Relaxed structures from a DFT study of Zr on Ge's site at the intrinsic stacking fault on (111) in Ge (Fd-3m)

They can include metastable forms, forms that only their symmetry keeps from distorting, and reference structures, such as a clean host or a free molecule. Many lattices were held, and may come from another functional. Learned potentials proposed many of the starting structures, and made any amorphous part.

A periodic cell with the fault and a point defect at one site (191 Ge and 1 Zr atoms), relaxed in r2SCAN:
192
Lattice="12.0491 -6.9566 0 0 13.9131 0 0 0 26.2725" pbc="T T T"
Ge 3.968 -0.019 0
Ge 1.967 3.448 0
Zr 0.759 0.44 2.124
Ge 6.023 -3.476 2.441
Ge 9.959 -3.386 2.442
Ge 8.026 0.074 2.441
Ge 6.031 3.483 2.443
Ge 10.104 3.617 2.445
Ge 4.077 6.915 2.441
Ge 8.184 6.943 2.446
Ge 0.001 6.955 2.441
Ge 2.046 10.32 2.443
Ge 3.975 -0.037 2.479
Ge 1.954 3.463 2.48
Ge 10.444 6.031 3.094
Ge 8.081 2.401 3.247
Ge 6.12 5.799 3.247
Ge 6.034 -1.145 3.268
Ge 10.012 -1.094 3.268
Ge 4.006 2.314 3.269
Ge 12.037 2.315 3.257
Ge 2.025 5.8 3.268
Ge 4.057 9.22 3.268
Ge 8.023 9.268 3.257
Ge 11.873 -4.502 3.425
Ge 2.037 12.536 3.425
Ge 10.121 5.845 5.589
Ge 8.051 -4.628 5.72
Ge 6.046 -1.142 5.73
Ge 10.053 -1.139 5.73
Ge 4.028 2.327 5.729
Ge 8.058 2.352 5.708
Ge 2.034 5.81 5.73
Ge 6.066 5.805 5.708
Ge 0.016 9.288 5.72
Ge 4.039 9.278 5.73
Ge 12.046 -4.572 5.839
Ge 2.061 12.72 5.839
Ge 8.052 -2.31 6.541
Ge 2.022 1.169 6.547
Ge 6.051 1.183 6.533
Ge 10.055 1.181 6.541
Ge 4.05 4.651 6.533
Ge 8.111 4.684 6.488
Ge 2.025 8.131 6.541
Ge 6.049 8.119 6.541
Ge 10.049 -5.802 6.555
Ge 4.079 -2.331 6.598
Ge 0.021 4.701 6.597
Ge -0.001 11.605 6.555
Ge 10.046 -5.792 9.008
Ge 4.051 -2.321 9.039
Ge 8.046 -2.311 9
Ge 2.018 1.167 9.004
Ge 6.041 1.172 8.991
Ge 10.05 1.172 8.999
Ge 4.035 4.647 8.992
Ge 0.014 4.671 9.039
Ge 8.068 4.659 8.961
Ge 2.02 8.126 9
Ge 6.038 8.119 8.999
Ge 0.006 11.598 9.008
Ge 6.054 -3.482 9.843
Ge 10.054 -3.469 9.823
Ge 0.009 0.006 9.824
Ge 4.034 0.012 9.821
Ge 8.044 0.008 9.819
Ge 2.026 3.489 9.821
Ge 6.055 3.497 9.797
Ge 10.048 3.487 9.826
Ge 0.01 6.986 9.843
Ge 4.028 6.965 9.819
Ge 8.043 6.961 9.826
Ge 2.022 10.443 9.823
Ge 6.037 -3.48 12.311
Ge 10.044 -3.475 12.298
Ge 0.003 0.003 12.298
Ge 4.023 0.007 12.295
Ge 8.036 0.003 12.295
Ge 2.017 3.482 12.295
Ge 6.036 3.486 12.279
Ge 10.042 3.482 12.3
Ge 0.003 6.97 12.311
Ge 4.019 6.959 12.295
Ge 8.036 6.957 12.3
Ge 2.012 10.438 12.297
Ge 10.042 -5.795 13.123
Ge 4.02 -2.315 13.116
Ge 8.039 -2.314 13.128
Ge 2.011 1.162 13.121
Ge 6.029 1.168 13.116
Ge 10.038 1.164 13.127
Ge 0.004 4.641 13.116
Ge 4.024 4.639 13.116
Ge 8.034 4.64 13.125
Ge 2.014 8.121 13.128
Ge 6.026 8.113 13.127
Ge 0.001 11.596 13.123
Ge 8.028 -2.32 15.601
Ge 12.045 -2.326 15.589
Ge 2.002 1.157 15.596
Ge 6.02 1.16 15.593
Ge 10.033 1.156 15.6
Ge 4.013 4.634 15.593
Ge 8.024 4.633 15.599
Ge 12.041 4.634 15.598
Ge 2.004 8.114 15.601
Ge 6.016 8.112 15.6
Ge 10.033 8.112 15.598
Ge 4.007 11.595 15.589
Ge 10.037 -3.482 16.418
Ge 4.012 -0.001 16.414
Ge 8.024 -0.002 16.421
Ge 12.043 -0.01 16.408
Ge 2.004 3.476 16.414
Ge 6.016 3.474 16.423
Ge 10.032 3.474 16.419
Ge 4.01 6.951 16.421
Ge 8.024 6.952 16.419
Ge 12.042 6.953 16.418
Ge 2.003 10.434 16.418
Ge 6.012 10.436 16.408
Ge 10.026 -3.486 18.873
Ge 4.004 -0.006 18.87
Ge 8.017 -0.007 18.878
Ge 12.035 -0.021 18.86
Ge 1.997 3.471 18.871
Ge 6.007 3.469 18.881
Ge 10.023 3.467 18.873
Ge 4.002 6.948 18.878
Ge 8.014 6.948 18.874
Ge 12.034 6.948 18.874
Ge 1.994 10.427 18.873
Ge 5.999 10.434 18.86
Ge 12.039 -4.644 19.688
Ge 6.008 -1.166 19.694
Ge 10.026 -1.169 19.692
Ge 3.997 2.308 19.699
Ge 8.015 2.31 19.699
Ge 12.034 2.294 19.667
Ge 1.994 5.787 19.694
Ge 6.008 5.787 19.699
Ge 10.024 5.787 19.687
Ge 4 9.268 19.692
Ge 8.004 9.275 19.667
Ge 1.997 12.749 19.688
Ge 12.022 -4.643 22.146
Ge 12.026 2.274 22.116
Ge 10.015 5.782 22.142
Ge 7.982 9.279 22.116
Ge 1.989 12.734 22.146
Ge 6.001 -1.167 22.154
Ge 10.018 -1.173 22.152
Ge 3.988 2.303 22.162
Ge 8.007 2.306 22.159
Ge 1.989 5.782 22.154
Ge 6 5.783 22.159
Ge 3.993 9.263 22.152
Ge 12.029 4.587 22.904
Ge 9.987 8.124 22.904
Ge 8.008 -2.328 22.97
Ge 12.028 -2.328 22.974
Ge 1.972 1.139 22.974
Ge 5.996 1.147 22.983
Ge 10.017 1.144 22.972
Ge 3.991 4.62 22.983
Ge 8.01 4.625 22.976
Ge 1.988 8.1 22.97
Ge 5.999 8.104 22.972
Ge 3.997 11.582 22.974
Ge 12.015 4.536 25.34
Ge 9.935 8.139 25.34
Ge 8.005 -2.33 25.432
Ge 12.024 -2.329 25.435
Ge 1.923 1.111 25.442
Ge 10.009 1.139 25.433
Ge 5.985 1.151 25.445
Ge 3.988 4.609 25.445
Ge 8.02 4.631 25.434
Ge 1.985 8.099 25.433
Ge 5.991 8.1 25.433
Ge 3.993 11.579 25.435
Ge 11.841 6.837 26.078
Ge 10.018 -3.484 26.251
Ge 7.999 -0.01 26.255
Ge 12.025 -0.01 26.254
Ge 6.011 3.471 26.258
Ge 10.018 3.452 26.26
Ge 3.991 6.934 26.255
Ge 7.998 6.951 26.26
Ge 1.991 10.419 26.252
Ge 6.003 10.42 26.254

A periodic cell with the fault and a point defect at one site (191 Ge and 1 Zr atoms), relaxed in r2SCAN:
192
Lattice="12.0491 -6.9566 0 0 13.9131 0 0 0 26.2725" pbc="T T T"
Ge 10.022 -3.435 2.444
Zr 0.002 -0.001 2.438
Ge 4.063 -0.007 2.444
Ge 8.033 -0.001 2.435
Ge 10.012 3.439 2.443
Ge 2.027 3.521 2.444
Ge 6.02 3.475 2.439
Ge 7.985 6.949 2.444
Ge -0.001 6.961 2.439
Ge 4.016 6.955 2.435
Ge 2.038 10.394 2.444
Ge 6.03 10.43 2.44
Ge 8.035 -4.64 3.264
Ge 6.055 -1.17 3.263
Ge 10.032 -1.13 3.264
Ge 4.015 2.317 3.264
Ge 8.01 2.296 3.264
Ge 0 2.471 3.321
Ge 9.909 5.72 3.319
Ge 2.015 5.827 3.263
Ge 5.994 5.787 3.264
Ge 0 9.276 3.263
Ge 4.04 9.251 3.264
Ge 2.141 12.675 3.32
Ge 8.032 -4.638 5.724
Ge 6.027 -1.162 5.726
Ge 10.04 -1.158 5.726
Ge 4.018 2.318 5.724
Ge 8.03 2.316 5.726
Ge 2.008 5.799 5.725
Ge 6.021 5.795 5.726
Ge 0 9.273 5.723
Ge 4.019 9.272 5.726
Ge 0 2.354 5.763
Ge 10.01 5.778 5.763
Ge 2.04 12.734 5.763
Ge 10.04 -5.797 6.542
Ge 8.035 -2.32 6.544
Ge 2.011 1.159 6.542
Ge 6.024 1.157 6.544
Ge 10.04 1.16 6.544
Ge 4.015 4.637 6.544
Ge 2.01 8.117 6.544
Ge 6.026 8.113 6.544
Ge 0.001 11.591 6.542
Ge 4.04 -2.333 6.577
Ge 8.01 4.624 6.577
Ge 0.001 4.664 6.577
Ge 8.034 -2.321 9.002
Ge 12.048 -2.305 9.024
Ge 2.008 1.158 8.999
Ge 6.022 1.155 9.002
Ge 10.039 1.159 9.002
Ge 4.013 4.636 9.002
Ge 8.018 4.628 9.025
Ge 12.048 4.635 8.999
Ge 2.008 8.116 9.002
Ge 6.024 8.112 9.002
Ge 10.039 8.114 8.999
Ge 4.029 11.584 9.024
Ge 10.041 -3.479 9.825
Ge 4.016 -0.002 9.825
Ge 8.032 -0.001 9.824
Ge 2.007 3.477 9.825
Ge 6.013 3.47 9.836
Ge 10.04 3.477 9.825
Ge 0 6.968 9.836
Ge 4.016 6.955 9.824
Ge 8.032 6.954 9.825
Ge 2.008 10.434 9.825
Ge 6.035 10.427 9.836
Ge 0 13.912 9.82
Ge 6.03 -3.482 12.307
Ge 10.041 -3.48 12.299
Ge 0 -0.001 12.296
Ge 4.016 -0.001 12.299
Ge 8.033 -0.001 12.299
Ge 2.009 3.477 12.299
Ge 6.02 3.474 12.307
Ge 10.042 3.477 12.298
Ge 0 6.962 12.307
Ge 4.017 6.956 12.299
Ge 8.033 6.956 12.299
Ge 2.008 10.434 12.299
Ge 8.034 -2.319 13.127
Ge 2.007 1.157 13.124
Ge 6.023 1.155 13.127
Ge 10.038 1.16 13.127
Ge -0.001 4.637 13.12
Ge 4.013 4.637 13.127
Ge 8.031 4.636 13.119
Ge 2.01 8.116 13.127
Ge 6.024 8.111 13.127
Ge 10.041 8.114 13.124
Ge -0.001 11.593 13.124
Ge 4.016 11.592 13.12
Ge 10.041 -5.799 15.599
Ge 4.015 -2.319 15.593
Ge 8.034 -2.319 15.6
Ge 2.008 1.158 15.598
Ge 6.025 1.157 15.6
Ge 10.04 1.158 15.6
Ge 0 4.634 15.593
Ge 4.016 4.637 15.6
Ge 8.035 4.638 15.593
Ge 2.009 8.115 15.6
Ge 6.024 8.113 15.6
Ge 0 11.593 15.598
Ge 6.022 -3.477 16.414
Ge 10.043 -3.479 16.418
Ge 0.001 -0.001 16.421
Ge 4.017 -0.002 16.418
Ge 8.034 -0.001 16.422
Ge 2.008 3.477 16.419
Ge 6.029 3.479 16.413
Ge 10.041 3.478 16.418
Ge 0.001 6.952 16.414
Ge 4.017 6.956 16.422
Ge 8.034 6.955 16.419
Ge 2.01 10.434 16.418
Ge 10.04 -3.479 18.873
Ge 4.017 -0.002 18.873
Ge 8.033 -0.002 18.878
Ge 2.008 3.477 18.873
Ge 6.031 3.48 18.867
Ge 10.04 3.476 18.873
Ge 0 6.947 18.867
Ge 4.016 6.955 18.878
Ge 8.032 6.955 18.873
Ge 2.008 10.432 18.873
Ge 6.018 10.437 18.867
Ge 0 13.911 18.877
Ge 8.025 -4.635 19.677
Ge 6.024 -1.16 19.693
Ge 10.041 -1.162 19.693
Ge 0 2.319 19.692
Ge 4.025 2.322 19.677
Ge 8.034 2.318 19.693
Ge 2.009 5.795 19.693
Ge 6.025 5.796 19.693
Ge 10.04 5.795 19.692
Ge 0 9.265 19.677
Ge 4.016 9.274 19.693
Ge 2.01 12.751 19.692
Ge 0 2.319 22.15
Ge 4.032 2.326 22.13
Ge 10.039 5.794 22.15
Ge 0 9.256 22.13
Ge 8.017 9.283 22.13
Ge 2.01 12.751 22.149
Ge 6.023 -1.16 22.152
Ge 10.04 -1.163 22.152
Ge 8.035 2.317 22.152
Ge 2.009 5.794 22.152
Ge 6.025 5.797 22.152
Ge 4.014 9.274 22.152
Ge 10.021 -5.787 22.937
Ge 2.029 1.17 22.936
Ge 0.001 11.57 22.936
Ge 4.017 -2.321 22.972
Ge 8.031 -2.32 22.97
Ge 6.027 1.16 22.97
Ge 10.042 1.156 22.969
Ge 0 4.637 22.972
Ge 4.019 4.637 22.969
Ge 8.032 4.636 22.972
Ge 2.008 8.112 22.969
Ge 6.023 8.116 22.969
Ge 8.033 -2.322 25.43
Ge 2.03 1.17 25.384
Ge 6.022 1.157 25.43
Ge 10.04 1.159 25.43
Ge 0 4.638 25.432
Ge 4.014 4.635 25.43
Ge 8.03 4.635 25.431
Ge 2.007 8.116 25.43
Ge 6.025 8.114 25.43
Ge 10.018 8.127 25.385
Ge 0 11.567 25.385
Ge 4.019 11.591 25.432
Ge 0 13.912 26.083
Ge 8.033 -0.002 26.248
Ge 4.016 6.955 26.248
Ge 10.043 -3.478 26.251
Ge 4.017 -0.003 26.251
Ge 2.007 3.478 26.251
Ge 6.023 3.476 26.252
Ge 10.039 3.477 26.25
Ge 0 6.958 26.252
Ge 8.032 6.953 26.251
Ge 2.011 10.434 26.251
Ge 6.027 10.432 26.252

A periodic cell with the fault and a point defect at one site (191 Ge and 1 Zr atoms), relaxed in r2SCAN:
192
Lattice="12.0491 -6.9566 0 0 13.9131 0 0 0 26.2725" pbc="T T T"
Ge 6.017 -3.473 -0.003
Ge 9.986 -3.369 0.016
Ge 4.137 -0.006 0.017
Ge 8.033 0.001 0.002
Ge 9.975 3.378 0.016
Ge 6.032 3.483 -0.002
Ge 2.063 3.586 0.016
Ge 4.017 6.957 0.001
Ge 7.913 6.95 0.016
Ge 2.075 10.333 0.016
Ge -0.001 0 1.951
Ge 6.025 -3.478 2.457
Ge 10.049 -3.468 2.465
Ge 4.02 -0.011 2.465
Ge 8.032 0.001 2.457
Ge 2 3.488 2.465
Ge 6.024 3.479 2.457
Ge 10.029 3.481 2.465
Ge 8.029 6.945 2.465
Ge 0 6.958 2.457
Ge 4.016 6.957 2.457
Ge 2.02 10.438 2.465
Ge 1.923 -1.109 3.144
Ge 0 2.221 3.144
Ge 10.126 5.847 3.145
Ge 8.035 -4.638 3.26
Ge 6.029 -1.162 3.279
Ge 10.041 -1.153 3.279
Ge 4.015 2.319 3.26
Ge 8.029 2.317 3.279
Ge 2.008 5.803 3.279
Ge 6.021 5.795 3.279
Ge 0 9.279 3.26
Ge 4.021 9.274 3.279
Ge 1.984 -1.146 5.635
Ge -0.001 2.293 5.634
Ge 10.063 5.811 5.635
Ge 8.035 -4.639 5.719
Ge 6.026 -1.161 5.733
Ge 10.041 -1.156 5.732
Ge 4.013 2.317 5.72
Ge 8.03 2.319 5.732
Ge 2.007 5.8 5.732
Ge 6.022 5.796 5.732
Ge -0.001 9.28 5.719
Ge 4.018 9.275 5.732
Ge 10.052 -5.803 6.51
Ge 3.992 -2.304 6.505
Ge 8.034 -2.322 6.545
Ge 1.997 1.154 6.51
Ge 6.021 1.161 6.544
Ge 10.043 1.163 6.545
Ge 0 4.611 6.505
Ge 4.015 4.635 6.545
Ge 8.057 4.652 6.505
Ge 2.006 8.12 6.544
Ge 6.029 8.117 6.544
Ge 0 11.608 6.51
Ge 10.044 -5.8 8.975
Ge 4.002 -2.312 8.973
Ge 8.031 -2.32 8.999
Ge 12.047 -2.333 8.973
Ge 2.002 1.157 8.974
Ge 6.022 1.16 8.999
Ge 10.041 1.161 8.999
Ge 4.015 4.636 8.999
Ge 8.043 4.645 8.973
Ge 12.047 4.643 8.975
Ge 2.005 8.117 8.999
Ge 6.024 8.117 8.999
Ge 6.014 -3.472 9.808
Ge 10.042 -3.484 9.811
Ge -0.001 0.001 9.81
Ge 4.009 0.002 9.811
Ge 8.032 0 9.819
Ge 2.006 3.472 9.811
Ge 6.033 3.484 9.808
Ge 10.045 3.484 9.811
Ge -0.001 6.946 9.808
Ge 4.015 6.957 9.82
Ge 8.038 6.959 9.811
Ge 2.002 10.44 9.811
Ge 6.02 -3.475 12.289
Ge 10.042 -3.48 12.29
Ge 0 0.001 12.289
Ge 4.013 0.001 12.29
Ge 8.033 0.001 12.296
Ge 2.007 3.476 12.29
Ge 6.029 3.482 12.289
Ge 10.043 3.482 12.29
Ge 0 6.953 12.289
Ge 4.017 6.958 12.296
Ge 8.036 6.958 12.29
Ge 2.006 10.439 12.29
Ge 10.042 -5.798 13.12
Ge 4.013 -2.317 13.121
Ge 8.032 -2.321 13.118
Ge 2.005 1.159 13.12
Ge 6.021 1.16 13.118
Ge 10.042 1.162 13.118
Ge -0.001 4.636 13.121
Ge 4.015 4.636 13.118
Ge 8.034 4.639 13.121
Ge 2.006 8.118 13.118
Ge 6.026 8.117 13.118
Ge -0.001 11.597 13.12
Ge 10.043 -5.797 15.598
Ge 4.017 -2.318 15.6
Ge 8.035 -2.32 15.597
Ge 2.006 1.159 15.598
Ge 6.022 1.16 15.597
Ge 10.042 1.164 15.597
Ge 0 4.639 15.6
Ge 4.014 4.637 15.597
Ge 8.033 4.639 15.6
Ge 2.008 8.12 15.597
Ge 6.028 8.116 15.597
Ge 0 11.597 15.599
Ge 6.027 -3.478 16.422
Ge 10.044 -3.479 16.425
Ge 0.001 0.001 16.427
Ge 4.014 0.001 16.425
Ge 8.033 0.001 16.418
Ge 2.007 3.477 16.425
Ge 6.024 3.479 16.422
Ge 10.043 3.483 16.425
Ge 0.001 6.96 16.422
Ge 4.017 6.958 16.418
Ge 8.037 6.957 16.425
Ge 2.008 10.44 16.426
Ge 6.027 -3.479 18.882
Ge 10.046 -3.482 18.887
Ge 0 0 18.888
Ge 4.01 -0.001 18.887
Ge 8.033 0 18.876
Ge 2.004 3.474 18.887
Ge 6.023 3.478 18.882
Ge 10.043 3.485 18.887
Ge 0 6.959 18.882
Ge 4.016 6.957 18.876
Ge 8.039 6.956 18.887
Ge 2.007 10.442 18.887
Ge 8.037 -4.639 19.708
Ge 2.002 -1.155 19.722
Ge 6.023 -1.158 19.696
Ge 10.042 -1.161 19.695
Ge 0.001 2.312 19.722
Ge 4.013 2.318 19.707
Ge 8.035 2.321 19.696
Ge 2.009 5.796 19.696
Ge 6.027 5.799 19.696
Ge 10.048 5.801 19.722
Ge 0.001 9.281 19.708
Ge 4.016 9.277 19.695
Ge 8.027 -4.634 22.173
Ge 2.002 -1.156 22.198
Ge 6.022 -1.159 22.154
Ge 10.043 -1.161 22.154
Ge 0 2.312 22.198
Ge 4.022 2.322 22.172
Ge 8.034 2.322 22.154
Ge 2.007 5.795 22.154
Ge 6.027 5.797 22.154
Ge 10.046 5.8 22.198
Ge 0 9.269 22.172
Ge 4.016 9.278 22.154
Ge 4.021 -2.32 22.989
Ge 8.031 -2.309 22.981
Ge 6.034 1.158 22.981
Ge 10.036 1.154 22.981
Ge 0.001 4.642 22.989
Ge 4.019 4.647 22.981
Ge 8.03 4.636 22.989
Ge 2.016 8.11 22.981
Ge 6.017 8.115 22.981
Ge 10.024 -5.787 23.054
Ge 2.028 1.171 23.055
Ge 0 11.574 23.055
Zr -0.001 0 25.319
Ge 4.014 -2.318 25.445
Ge 7.987 -2.276 25.435
Ge 10.03 1.1 25.436
Ge 6.083 1.18 25.435
Ge 0 4.636 25.445
Ge 8.033 4.639 25.445
Ge 4.063 4.679 25.435
Ge 2.022 8.056 25.435
Ge 5.967 8.137 25.436
Ge 9.837 -5.678 25.588
Ge 2.213 1.278 25.588
Ge 0.001 11.359 25.588
Ge 0.001 6.948 26.27

A periodic cell with the fault and a point defect at one site (191 Ge and 1 Zr atoms), relaxed in r2SCAN:
192
Lattice="12.0491 -6.9566 0 0 13.9131 0 0 0 26.2725" pbc="T T T"
Ge 6.024 -3.477 2.439
Ge 10.04 -3.48 2.441
Ge 4.019 0.002 2.441
Ge 8.035 0 2.443
Ge 2.012 3.477 2.441
Ge 6.028 3.479 2.44
Ge 10.045 3.477 2.441
Ge 0.002 6.953 2.439
Ge 4.019 6.956 2.443
Ge 8.035 6.958 2.441
Ge 2.008 10.432 2.441
Ge 0.002 -0.001 2.614
Ge 8.032 -4.637 3.26
Ge 2.034 -1.173 3.308
Ge 6.026 -1.159 3.261
Ge 10.044 -1.161 3.261
Ge 0.002 2.345 3.308
Ge 4.021 2.32 3.261
Ge 8.036 2.32 3.261
Ge 2.011 5.796 3.261
Ge 6.029 5.797 3.261
Ge 10.021 5.784 3.31
Ge 0.002 9.272 3.261
Ge 4.018 9.276 3.261
Ge 8.034 -4.638 5.721
Ge 6.028 -1.161 5.723
Ge 10.043 -1.158 5.722
Ge 4.019 2.319 5.721
Ge 8.032 2.318 5.722
Ge 2.009 5.799 5.723
Ge 6.024 5.795 5.722
Ge 0.002 9.274 5.721
Ge 4.02 9.274 5.722
Ge 2.031 -1.172 5.756
Ge 0.002 2.342 5.757
Ge 10.022 5.784 5.758
Ge 10.041 -5.796 6.543
Ge 8.037 -2.319 6.539
Ge 2.013 1.16 6.542
Ge 6.026 1.158 6.539
Ge 10.042 1.161 6.539
Ge 4.017 4.638 6.539
Ge 2.012 8.117 6.539
Ge 6.028 8.114 6.539
Ge 0.002 11.591 6.542
Ge 4.035 -2.329 6.562
Ge 8.018 4.628 6.563
Ge 0.002 4.656 6.562
Ge 10.04 -5.797 8.998
Ge 4.025 -2.325 9.012
Ge 8.034 -2.32 8.996
Ge 2.01 1.159 8.998
Ge 6.025 1.158 8.996
Ge 10.041 1.159 8.996
Ge 0.001 4.646 9.012
Ge 4.017 4.637 8.996
Ge 8.025 4.631 9.012
Ge 2.01 8.115 8.996
Ge 6.026 8.114 8.996
Ge 0.001 11.592 8.998
Ge 6.033 -3.483 9.827
Ge 10.042 -3.478 9.82
Ge 0.002 -0.001 9.817
Ge 4.019 -0.001 9.819
Ge 8.034 -0.001 9.818
Ge 2.01 3.479 9.819
Ge 6.019 3.473 9.827
Ge 10.042 3.477 9.819
Ge 0.002 6.964 9.827
Ge 4.018 6.956 9.818
Ge 8.033 6.956 9.819
Ge 2.01 10.433 9.819
Ge 6.03 -3.48 12.299
Ge 10.042 -3.479 12.293
Ge 0.002 0 12.292
Ge 4.019 0.001 12.293
Ge 8.035 0 12.293
Ge 2.012 3.478 12.293
Ge 6.024 3.476 12.299
Ge 10.044 3.477 12.293
Ge 0.002 6.96 12.298
Ge 4.019 6.956 12.293
Ge 8.035 6.958 12.293
Ge 2.01 10.434 12.293
Ge 10.043 -5.798 13.119
Ge 4.017 -2.319 13.113
Ge 8.035 -2.319 13.121
Ge 2.009 1.159 13.118
Ge 6.026 1.157 13.121
Ge 10.041 1.159 13.12
Ge 0.001 4.636 13.113
Ge 4.016 4.638 13.121
Ge 8.035 4.637 13.113
Ge 2.011 8.116 13.12
Ge 6.026 8.114 13.12
Ge 0.001 11.594 13.119
Ge 10.044 -5.797 15.593
Ge 4.015 -2.317 15.586
Ge 8.035 -2.318 15.594
Ge 2.01 1.159 15.593
Ge 6.028 1.159 15.594
Ge 10.042 1.159 15.594
Ge 0.002 4.633 15.585
Ge 4.019 4.638 15.594
Ge 8.039 4.64 15.585
Ge 2.011 8.115 15.594
Ge 6.026 8.115 15.594
Ge 0.003 11.594 15.593
Ge 6.022 -3.475 16.405
Ge 10.045 -3.478 16.413
Ge 0.003 0 16.417
Ge 4.019 0 16.413
Ge 8.036 0 16.417
Ge 2.011 3.479 16.413
Ge 6.034 3.482 16.405
Ge 10.044 3.479 16.413
Ge 0.003 6.95 16.405
Ge 4.019 6.957 16.417
Ge 8.036 6.956 16.413
Ge 2.012 10.435 16.413
Ge 6.015 -3.473 18.858
Ge 10.042 -3.479 18.868
Ge 0.002 -0.001 18.873
Ge 4.018 0 18.868
Ge 8.035 -0.001 18.872
Ge 2.011 3.477 18.868
Ge 6.038 3.484 18.857
Ge 10.043 3.477 18.868
Ge 0.002 6.943 18.857
Ge 4.018 6.956 18.872
Ge 8.035 6.957 18.868
Ge 2.009 10.434 18.868
Ge 8.022 -4.631 19.664
Ge 2.011 -1.16 19.69
Ge 6.025 -1.158 19.688
Ge 10.043 -1.162 19.688
Ge 0.002 2.319 19.69
Ge 4.032 2.326 19.664
Ge 8.037 2.319 19.688
Ge 2.011 5.795 19.688
Ge 6.029 5.799 19.688
Ge 10.043 5.796 19.69
Ge 0.002 9.26 19.664
Ge 4.016 9.276 19.688
Ge 8.011 -4.625 22.114
Ge 2.012 -1.161 22.149
Ge 6.025 -1.159 22.148
Ge 10.042 -1.162 22.148
Ge 0.002 2.32 22.15
Ge 4.041 2.331 22.113
Ge 8.036 2.318 22.148
Ge 2.011 5.794 22.148
Ge 6.027 5.798 22.148
Ge 10.041 5.795 22.149
Ge 0.002 9.248 22.114
Ge 4.016 9.275 22.148
Ge 10.012 -5.78 22.928
Ge 2.042 1.177 22.929
Ge 0.002 11.557 22.928
Ge 4.019 -2.32 22.97
Ge 8.032 -2.317 22.966
Ge 6.03 1.16 22.967
Ge 10.043 1.156 22.967
Ge 0.002 4.638 22.97
Ge 4.021 4.639 22.967
Ge 8.034 4.637 22.969
Ge 2.011 8.112 22.966
Ge 6.024 8.117 22.967
Ge 9.912 -5.723 25.371
Ge 4.016 -2.318 25.429
Ge 8.012 -2.297 25.428
Ge 10.037 1.128 25.428
Ge 2.14 1.234 25.372
Ge 6.056 1.168 25.428
Ge 0.002 4.634 25.429
Ge 8.036 4.638 25.429
Ge 4.041 4.658 25.428
Ge 2.019 8.084 25.428
Ge 5.997 8.125 25.428
Ge 0.002 11.442 25.371
Ge 10.013 -3.441 26.248
Ge 4.065 0.006 26.248
Ge 10.025 3.435 26.248
Ge 2.039 3.515 26.249
Ge 7.988 6.962 26.248
Ge 2.029 10.389 26.248
Ge 6.022 -3.476 26.252
Ge 8.035 -0.001 26.255
Ge 6.031 3.48 26.252
Ge 0.003 6.95 26.252
Ge 4.019 6.956 26.256
Zr 0.001 13.911 26.26
